Relaxed structures: P-4m2 Ga2AsP(001) [zincblende (100)] on R-3m CdCN2(01-12)

4 cells of Ga2AsP(001) on 3 of CdCN2(01-12), with [1-10] along [01-1-1]; the film is strained by −4.2% and −4.7% in the plane and +4.0% along its normal. The learned potential PET-MAD placed the film on the substrate, for up to three pairs of terminations. DFT then relaxed up to 6 Å on each side of the interface, with the rest of the substrate held and the rest of the film rigid, and the same atoms of each slab alone.

The interface (16 As, 21 C, 21 Cd, 32 Ga, 42 N and 16 P atoms), relaxed in r2SCAN+rVV10:
148
Lattice="0 5.2726 0 -10.5986 0 0 0 0 53.76" pbc="T T F"
N -8.829 1.879 6.507
N -5.296 1.879 6.507
N -1.763 1.879 6.507
C -8.829 0.704 6.82
C -5.296 0.704 6.82
C -1.764 0.704 6.82
Cd -10.595 3.27 6.906
Cd -7.062 3.27 6.906
Cd -3.53 3.27 6.906
N -8.83 4.783 7.157
N -5.297 4.783 7.157
N -1.764 4.783 7.157
N -7.067 3.132 9.258
N -3.534 3.132 9.258
N -0.001 3.132 9.258
Cd -8.833 4.621 9.595
Cd -5.3 4.621 9.595
Cd -1.768 4.621 9.595
C -7.066 1.978 9.666
C -3.533 1.978 9.666
C 0 1.978 9.666
N -7.065 0.822 10.073
N -3.532 0.822 10.073
N 0.001 0.822 10.073
N -8.832 4.309 11.956
N -5.299 4.309 11.956
N -1.766 4.309 11.956
Cd -7.066 0.538 12.432
Cd -3.533 0.538 12.432
Cd 0 0.538 12.432
C -8.832 3.175 12.432
C -5.299 3.175 12.432
C -1.766 3.175 12.432
N -8.832 2.04 12.908
N -5.299 2.04 12.908
N -1.766 2.04 12.908
N -7.066 0.22 14.777
N -3.533 0.22 14.777
N 0 0.22 14.777
Cd -8.832 1.722 15.253
Cd -5.299 1.722 15.253
Cd -1.766 1.722 15.253
C -7.066 4.358 15.253
C -3.533 4.358 15.253
C 0 4.358 15.253
N -7.066 3.224 15.729
N -3.533 3.224 15.729
N 0 3.224 15.729
N -8.832 1.403 17.599
N -5.299 1.403 17.599
N -1.766 1.403 17.599
C -8.832 0.269 18.075
C -5.299 0.269 18.075
C -1.766 0.269 18.075
Cd -7.066 2.905 18.075
Cd -3.533 2.905 18.075
Cd 0 2.905 18.075
N -8.832 4.407 18.55
N -5.299 4.407 18.55
N -1.766 4.407 18.55
N -10.563 2.558 20.417
N -7.06 2.611 20.439
N -3.56 2.62 20.416
C -3.554 1.462 20.822
Cd -1.729 4.088 20.84
C -10.549 1.426 20.895
Cd -8.796 4.116 20.914
Cd -5.356 4.158 20.856
C -7.073 1.493 20.971
N -3.549 0.303 21.228
N -10.537 0.295 21.377
N -7.088 0.392 21.508
N -1.748 3.77 23.132
N -5.319 3.925 23.226
N -8.761 3.655 23.271
C -1.792 2.584 23.497
Cd -3.459 5.241 23.535
C -5.196 2.774 23.613
C -8.817 2.521 23.694
Cd -0.083 5.169 23.768
N -1.823 1.434 23.861
N -5.098 1.637 24.073
Cd -7.032 5.243 24.092
N -8.898 1.383 24.206
Ga -4.61 1.788 26.043
Ga -9.537 1.677 26.143
P -3.059 3.306 26.54
P -0.565 0.206 26.581
P -6.059 0.219 26.691
P -8.223 3.326 26.79
Ga -1.873 1.738 27.924
Ga -4.525 4.302 28.095
Ga -7.181 1.722 28.167
Ga -9.803 4.357 28.166
As -3.187 0.436 29.506
As -5.814 3.013 29.633
As -0.581 2.992 29.551
As -8.518 0.421 29.657
Ga -1.881 4.364 31.034
Ga -9.846 1.746 31.096
Ga -4.484 1.693 31.085
Ga -7.164 4.353 31.083
P -5.842 0.401 32.465
P -0.542 0.401 32.465
P -8.491 3.037 32.465
P -3.192 3.037 32.465
Ga -7.167 1.715 33.861
Ga -1.868 1.715 33.861
Ga -9.817 4.352 33.861
Ga -4.518 4.352 33.861
As -8.494 0.4 35.356
As -3.195 0.4 35.356
As -5.844 3.036 35.356
As -0.545 3.036 35.356
Ga -9.817 1.719 36.853
Ga -4.517 1.719 36.853
Ga -7.167 4.355 36.853
Ga -1.868 4.355 36.853
P -5.842 0.401 38.248
P -0.542 0.401 38.248
P -8.491 3.037 38.248
P -3.192 3.037 38.248
Ga -7.167 1.715 39.645
Ga -1.868 1.715 39.645
Ga -9.817 4.352 39.645
Ga -4.518 4.352 39.645
As -8.494 0.4 41.14
As -3.195 0.4 41.14
As -5.844 3.036 41.14
As -0.545 3.036 41.14
Ga -9.817 1.719 42.637
Ga -4.517 1.719 42.637
Ga -7.167 4.355 42.637
Ga -1.868 4.355 42.637
P -5.852 0.393 44.019
P -0.553 0.393 44.019
P -8.486 3.047 44.02
P -3.187 3.047 44.02
Ga -7.169 1.718 45.44
Ga -1.87 1.718 45.44
Ga -9.82 4.356 45.445
Ga -4.52 4.356 45.445
As -8.768 0.677 47.016
As -3.469 0.677 47.016
As -5.575 2.763 47.019
As -0.276 2.763 47.019
Ga -7.176 4.353 47.172
Ga -1.877 4.353 47.172

The strained slab of P-4m2 Ga2AsP(001) [zincblende (100)] alone (16 As, 32 Ga and 16 P atoms), relaxed in r2SCAN+rVV10:
64
Lattice="0 5.2726 0 -10.5986 0 0 0 0 34.56" pbc="T T F"
Ga -9.822 1.68 6.867
Ga -4.522 1.681 6.867
P -6.056 0.151 7.076
P -0.757 0.151 7.075
P -8.288 3.21 7.075
P -2.989 3.21 7.076
Ga -7.173 1.681 8.55
Ga -1.873 1.68 8.549
Ga -9.822 4.317 8.552
Ga -4.522 4.317 8.553
As -8.501 0.368 10.058
As -3.201 0.368 10.058
As -5.843 2.994 10.058
As -0.544 2.994 10.057
Ga -7.173 4.317 11.542
Ga -1.873 4.316 11.542
Ga -9.822 1.68 11.551
Ga -4.523 1.68 11.551
P -5.846 0.361 12.937
P -0.547 0.361 12.937
P -8.496 2.997 12.937
P -3.197 2.997 12.937
Ga -7.172 1.675 14.334
Ga -1.873 1.675 14.334
Ga -9.822 4.312 14.334
Ga -4.522 4.312 14.334
As -8.499 0.36 15.828
As -3.199 0.36 15.828
As -5.849 2.997 15.828
As -0.55 2.997 15.828
Ga -9.821 1.679 17.325
Ga -4.522 1.679 17.325
Ga -7.171 4.316 17.325
Ga -1.872 4.316 17.325
P -5.846 0.361 18.721
P -0.547 0.361 18.721
P -8.496 2.997 18.721
P -3.197 2.997 18.721
Ga -7.172 1.675 20.117
Ga -1.873 1.675 20.117
Ga -9.822 4.312 20.117
Ga -4.522 4.312 20.117
As -8.499 0.36 21.612
As -3.199 0.36 21.612
As -5.849 2.997 21.612
As -0.55 2.997 21.612
Ga -9.821 1.679 23.109
Ga -4.522 1.679 23.109
Ga -7.171 4.316 23.109
Ga -1.872 4.316 23.109
P -5.856 0.353 24.492
P -0.557 0.353 24.492
P -8.491 3.007 24.493
P -3.191 3.007 24.493
Ga -7.174 1.678 25.913
Ga -1.874 1.678 25.913
Ga -9.824 4.316 25.917
Ga -4.525 4.316 25.917
As -8.773 0.637 27.489
As -3.473 0.637 27.489
As -5.58 2.724 27.491
As -0.281 2.724 27.491
Ga -7.18 4.313 27.644
Ga -1.881 4.313 27.644

The interface (16 As, 21 C, 21 Cd, 32 Ga, 42 N and 16 P atoms), relaxed in r2SCAN+rVV10:
148
Lattice="0 5.2726 0 -10.5986 0 0 0 0 56" pbc="T T F"
N -8.829 1.879 7.596
N -5.296 1.879 7.596
N -1.763 1.879 7.596
C -8.829 0.704 7.908
C -5.296 0.704 7.908
C -1.764 0.704 7.908
Cd -10.595 3.27 7.995
Cd -7.062 3.27 7.995
Cd -3.53 3.27 7.995
N -8.83 4.783 8.245
N -5.297 4.783 8.245
N -1.764 4.783 8.245
N -7.067 3.132 10.347
N -3.534 3.132 10.347
N -0.001 3.132 10.347
Cd -8.833 4.621 10.684
Cd -5.3 4.621 10.684
Cd -1.768 4.621 10.684
C -7.066 1.978 10.755
C -3.533 1.978 10.755
C 0 1.978 10.755
N -7.065 0.822 11.162
N -3.532 0.822 11.162
N 0.001 0.822 11.162
N -8.832 4.309 13.044
N -5.299 4.309 13.044
N -1.766 4.309 13.044
Cd -7.066 0.538 13.52
Cd -3.533 0.538 13.52
Cd 0 0.538 13.52
C -8.832 3.175 13.52
C -5.299 3.175 13.52
C -1.766 3.175 13.52
N -8.832 2.04 13.996
N -5.299 2.04 13.996
N -1.766 2.04 13.996
N -7.066 0.22 15.866
N -3.533 0.22 15.866
N 0 0.22 15.866
Cd -8.832 1.722 16.341
Cd -5.299 1.722 16.341
Cd -1.766 1.722 16.341
C -7.066 4.358 16.341
C -3.533 4.358 16.341
C 0 4.358 16.341
N -7.066 3.224 16.817
N -3.533 3.224 16.817
N 0 3.224 16.817
N -8.832 1.403 18.687
N -5.299 1.403 18.687
N -1.766 1.403 18.687
C -8.832 0.269 19.163
C -5.299 0.269 19.163
C -1.766 0.269 19.163
Cd -7.066 2.905 19.163
Cd -3.533 2.905 19.163
Cd 0 2.905 19.163
N -8.832 4.407 19.639
N -5.299 4.407 19.639
N -1.766 4.407 19.639
N -10.566 2.56 21.505
N -7.063 2.604 21.531
N -3.56 2.616 21.499
C -3.556 1.463 21.914
Cd -1.739 4.089 21.932
Cd -5.346 4.15 21.946
C -10.551 1.426 21.974
Cd -8.801 4.108 21.999
C -7.077 1.492 22.064
N -3.553 0.308 22.329
N -10.539 0.291 22.445
N -7.09 0.389 22.597
N -1.759 3.771 24.222
N -5.308 3.916 24.305
N -8.771 3.676 24.369
C -1.791 2.584 24.58
C -5.201 2.768 24.705
Cd -3.467 5.25 24.654
C -8.836 2.54 24.787
Cd -0.077 5.171 24.828
N -1.811 1.433 24.94
Cd -7.041 5.271 25.102
N -5.118 1.636 25.179
N -8.922 1.402 25.293
Ga -4.634 1.783 27.175
Ga -9.548 1.621 27.265
As -0.651 0.105 27.724
As -3.013 3.35 27.686
As -6.123 0.135 27.824
As -8.205 3.337 27.952
Ga -1.897 1.706 29.181
Ga -4.544 4.264 29.343
Ga -7.213 1.675 29.411
Ga -9.841 4.318 29.419
P -3.222 0.401 30.66
P -0.603 2.957 30.709
P -8.546 0.381 30.804
P -5.841 2.969 30.772
Ga -9.871 1.705 32.148
Ga -4.514 1.659 32.137
Ga -7.189 4.311 32.129
Ga -1.911 4.328 32.087
As -5.87 0.363 33.614
As -0.571 0.363 33.614
As -8.52 3 33.614
As -3.22 3 33.614
Ga -7.192 1.682 35.111
Ga -1.893 1.682 35.111
Ga -9.842 4.319 35.111
Ga -4.543 4.319 35.111
P -8.517 0.364 36.506
P -3.218 0.364 36.506
P -5.867 3 36.506
P -0.568 3 36.506
Ga -9.843 1.679 37.903
Ga -4.543 1.679 37.903
Ga -7.193 4.315 37.903
Ga -1.894 4.315 37.903
As -5.87 0.363 39.398
As -0.571 0.363 39.398
As -8.52 3 39.398
As -3.22 3 39.398
Ga -7.192 1.682 40.894
Ga -1.893 1.682 40.894
Ga -9.842 4.319 40.894
Ga -4.543 4.319 40.894
P -8.517 0.364 42.29
P -3.218 0.364 42.29
P -5.867 3 42.29
P -0.568 3 42.29
Ga -9.843 1.679 43.686
Ga -4.543 1.679 43.686
Ga -7.193 4.315 43.686
Ga -1.894 4.315 43.686
As -5.873 0.359 45.17
As -0.574 0.359 45.17
As -8.518 3.005 45.169
As -3.219 3.005 45.169
Ga -7.194 1.681 46.686
Ga -1.895 1.681 46.686
Ga -9.844 4.319 46.692
Ga -4.544 4.319 46.692
P -8.728 0.577 48.16
P -3.429 0.577 48.16
P -5.662 2.79 48.159
P -0.363 2.79 48.159
Ga -7.199 4.315 48.302
Ga -1.9 4.315 48.302

The strained slab of P-4m2 Ga2AsP(001) [zincblende (100)] alone (16 As, 32 Ga and 16 P atoms), relaxed in r2SCAN+rVV10:
64
Lattice="0 5.2726 0 -10.5986 0 0 0 0 34.56" pbc="T T F"
Ga -9.825 1.675 6.898
Ga -4.527 1.675 6.898
As -6.12 0.086 7.087
As -0.821 0.085 7.087
As -8.232 3.264 7.085
As -2.933 3.265 7.086
Ga -7.177 1.675 8.67
Ga -1.877 1.675 8.67
Ga -9.826 4.311 8.672
Ga -4.527 4.311 8.673
P -8.511 0.367 10.077
P -3.211 0.367 10.078
P -5.841 2.981 10.078
P -0.542 2.981 10.077
Ga -9.826 1.672 11.476
Ga -4.527 1.672 11.476
Ga -7.177 4.309 11.457
Ga -1.877 4.309 11.457
As -5.852 0.354 12.956
As -0.552 0.354 12.956
As -8.501 2.99 12.956
As -3.202 2.99 12.956
Ga -7.174 1.673 14.453
Ga -1.875 1.673 14.453
Ga -9.824 4.309 14.453
Ga -4.524 4.309 14.453
P -8.499 0.354 15.848
P -3.199 0.354 15.848
P -5.849 2.99 15.848
P -0.55 2.99 15.848
Ga -9.824 1.669 17.245
Ga -4.525 1.669 17.245
Ga -7.175 4.305 17.245
Ga -1.875 4.305 17.245
As -5.852 0.354 18.74
As -0.552 0.354 18.74
As -8.501 2.99 18.74
As -3.202 2.99 18.74
Ga -7.174 1.673 20.236
Ga -1.875 1.673 20.236
Ga -9.824 4.309 20.236
Ga -4.524 4.309 20.236
P -8.499 0.354 21.632
P -3.199 0.354 21.632
P -5.849 2.99 21.632
P -0.55 2.99 21.632
Ga -9.824 1.669 23.028
Ga -4.525 1.669 23.028
Ga -7.175 4.305 23.028
Ga -1.875 4.305 23.028
As -5.855 0.349 24.512
As -0.555 0.349 24.512
As -8.5 2.995 24.512
As -3.2 2.995 24.512
Ga -7.176 1.672 26.028
Ga -1.877 1.672 26.028
Ga -9.825 4.309 26.034
Ga -4.526 4.309 26.034
P -8.71 0.567 27.502
P -3.411 0.567 27.502
P -5.644 2.78 27.501
P -0.345 2.78 27.501
Ga -7.181 4.305 27.645
Ga -1.881 4.305 27.645
